Relaxed structures from a DFT study of NO adsorbed on bare Cu(111)

They can include metastable forms and reference structures, such as a clean host or a free molecule. Learned potentials proposed many of the starting structures, and made any amorphous part.

A slab (Cu64NO), relaxed in rev-vdW-DF2 with the first 32 atoms held:
66
Lattice="10.204 0 0 -5.102 8.8369 0 0 0 23.3059" pbc="T T F"
Cu 0 1.473 5.066
Cu 2.551 1.473 5.066
Cu 5.102 1.473 5.066
Cu 7.653 1.473 5.066
Cu -1.276 3.682 5.066
Cu 1.276 3.682 5.066
Cu 3.826 3.682 5.066
Cu 6.378 3.682 5.066
Cu -2.551 5.891 5.066
Cu 0 5.891 5.066
Cu 2.551 5.891 5.066
Cu 5.102 5.891 5.066
Cu -3.826 8.1 5.066
Cu -1.276 8.1 5.066
Cu 1.276 8.1 5.066
Cu 3.826 8.1 5.066
Cu 1.276 0.737 7.15
Cu 3.826 0.737 7.15
Cu 6.378 0.737 7.15
Cu 8.928 0.737 7.15
Cu 0 2.946 7.15
Cu 2.551 2.946 7.15
Cu 5.102 2.946 7.15
Cu 7.653 2.946 7.15
Cu -1.276 5.155 7.15
Cu 1.276 5.155 7.15
Cu 3.826 5.155 7.15
Cu 6.378 5.155 7.15
Cu -2.551 7.364 7.15
Cu 0 7.364 7.15
Cu 2.552 7.364 7.15
Cu 5.102 7.364 7.15
Cu 2.52 0.014 9.208
Cu 5.076 0.018 9.212
Cu 7.625 0.016 9.207
Cu 10.169 0.017 9.21
Cu 1.242 2.225 9.209
Cu 3.796 2.227 9.22
Cu 6.349 2.223 9.213
Cu 8.894 2.243 9.236
Cu -0.039 4.441 9.225
Cu 2.521 4.439 9.209
Cu 5.075 4.438 9.208
Cu 7.633 4.438 9.228
Cu -1.303 6.635 9.228
Cu 1.229 6.641 9.236
Cu 3.795 6.649 9.21
Cu 6.364 6.635 9.236
Cu -0.034 1.484 11.276
Cu 2.512 1.494 11.278
Cu 5.058 1.498 11.277
Cu 7.607 1.478 11.275
Cu -1.327 3.649 11.348
Cu 1.261 3.69 11.251
Cu 3.788 3.705 11.278
Cu 6.311 3.685 11.254
Cu 2.524 5.915 11.276
Cu 5.05 5.917 11.274
Cu 0.003 5.952 11.348
Cu -3.874 8.133 11.274
Cu 1.248 8.137 11.275
Cu 3.787 8.123 11.28
Cu -1.312 8.156 11.254
Cu -2.626 5.934 11.351
N -1.29 5.163 12.636
O -1.308 5.174 13.844

A slab (Cu64NO), relaxed in vdW-DF2 with the first 32 atoms held:
66
Lattice="10.6168 0 0 -5.3084 9.1944 0 0 0 24.2489" pbc="T T F"
Cu 0 1.533 5.271
Cu 2.655 1.533 5.271
Cu 5.308 1.533 5.271
Cu 7.963 1.533 5.271
Cu -1.327 3.831 5.271
Cu 1.327 3.831 5.271
Cu 3.981 3.831 5.271
Cu 6.636 3.831 5.271
Cu -2.655 6.13 5.271
Cu 0 6.13 5.271
Cu 2.655 6.13 5.271
Cu 5.308 6.13 5.271
Cu -3.981 8.428 5.271
Cu -1.327 8.428 5.271
Cu 1.327 8.428 5.271
Cu 3.981 8.428 5.271
Cu 1.327 0.766 7.439
Cu 3.981 0.766 7.439
Cu 6.636 0.766 7.439
Cu 9.289 0.766 7.439
Cu 0 3.065 7.439
Cu 2.655 3.065 7.439
Cu 5.308 3.065 7.439
Cu 7.963 3.065 7.439
Cu -1.327 5.363 7.439
Cu 1.327 5.363 7.439
Cu 3.981 5.363 7.439
Cu 6.636 5.363 7.439
Cu -2.655 7.662 7.439
Cu 0 7.662 7.439
Cu 2.655 7.662 7.439
Cu 5.308 7.662 7.439
Cu 2.631 0.011 9.574
Cu 5.292 0.015 9.582
Cu 7.945 0.01 9.572
Cu 10.59 0.013 9.575
Cu 1.298 2.312 9.576
Cu 3.958 2.312 9.587
Cu 6.614 2.306 9.582
Cu 9.262 2.332 9.613
Cu -2.661 4.611 9.611
Cu -0.037 4.619 9.61
Cu 2.628 4.615 9.576
Cu 5.287 4.612 9.574
Cu -1.343 6.894 9.61
Cu 1.284 6.904 9.612
Cu 3.957 6.913 9.576
Cu 6.633 6.897 9.605
Cu -0.016 1.526 11.739
Cu 2.625 1.547 11.74
Cu 7.92 1.512 11.733
Cu 5.27 1.555 11.739
Cu 1.336 3.826 11.7
Cu 3.954 3.849 11.74
Cu 6.566 3.819 11.708
Cu 2.651 6.146 11.739
Cu 5.267 6.147 11.735
Cu 3.959 8.441 11.741
Cu -4.017 8.455 11.735
Cu -1.352 8.494 11.707
Cu 1.324 8.475 11.733
Cu -1.405 3.713 11.846
Cu -2.74 6.179 11.814
Cu 0.063 6.256 11.846
N -1.228 5.306 13.099
O -1.291 5.343 14.317

A slab (Cu64NO), relaxed in RPBE with the first 32 atoms held:
66
Lattice="10.3882 0 0 -5.1941 8.9965 0 0 0 23.7268" pbc="T T F"
Cu 0 1.5 5.158
Cu 2.598 1.5 5.158
Cu 5.194 1.5 5.158
Cu 7.792 1.5 5.158
Cu -1.299 3.749 5.158
Cu 1.299 3.749 5.158
Cu 3.895 3.749 5.158
Cu 6.493 3.749 5.158
Cu -2.598 5.998 5.158
Cu 0 5.998 5.158
Cu 2.598 5.998 5.158
Cu 5.194 5.998 5.158
Cu -3.895 8.247 5.158
Cu -1.299 8.247 5.158
Cu 1.299 8.247 5.158
Cu 3.895 8.247 5.158
Cu 1.299 0.75 7.279
Cu 3.895 0.75 7.279
Cu 6.493 0.75 7.279
Cu 9.089 0.75 7.279
Cu 0 2.999 7.279
Cu 2.598 2.999 7.279
Cu 5.194 2.999 7.279
Cu 7.792 2.999 7.279
Cu -1.299 5.248 7.279
Cu 1.299 5.248 7.279
Cu 3.895 5.248 7.279
Cu 6.493 5.248 7.279
Cu -2.598 7.497 7.279
Cu 0 7.497 7.279
Cu 2.598 7.497 7.279
Cu 5.194 7.497 7.279
Cu 2.565 0.014 9.37
Cu 5.168 0.019 9.375
Cu 7.762 0.017 9.371
Cu 10.353 0.018 9.373
Cu 1.264 2.265 9.372
Cu 3.865 2.267 9.382
Cu 6.463 2.263 9.375
Cu 9.054 2.286 9.403
Cu -0.042 4.522 9.391
Cu 2.566 4.52 9.372
Cu 5.166 4.519 9.37
Cu 7.771 4.519 9.394
Cu -1.327 6.755 9.394
Cu 1.248 6.76 9.403
Cu 3.863 6.769 9.374
Cu 6.48 6.754 9.402
Cu 1.286 3.756 11.445
Cu 6.423 3.75 11.448
Cu -1.335 8.306 11.448
Cu -0.035 1.512 11.471
Cu 2.557 1.521 11.472
Cu 5.149 1.525 11.472
Cu 7.745 1.506 11.47
Cu 3.857 3.773 11.472
Cu 2.568 6.022 11.472
Cu 5.142 6.023 11.469
Cu -3.944 8.279 11.469
Cu 1.27 8.284 11.47
Cu 3.855 8.27 11.475
Cu -1.353 3.721 11.556
Cu -2.667 6.038 11.558
Cu -0.004 6.058 11.556
N -1.309 5.254 12.87
O -1.326 5.264 14.084

The free adsorbate (NO, net moment 1 μB), relaxed in rev-vdW-DF2:
2
NO
N 0.578 -0.019 0.006
O -0.578 0.019 -0.006

The free adsorbate (NO, net moment 1 μB), relaxed in vdW-DF2:
2
NO
N 0.58 -0.019 0.006
O -0.58 0.019 -0.006

The free adsorbate (NO, net moment 1 μB), relaxed in RPBE:
2
NO
N 0.58 -0.019 0.006
O -0.58 0.019 -0.006
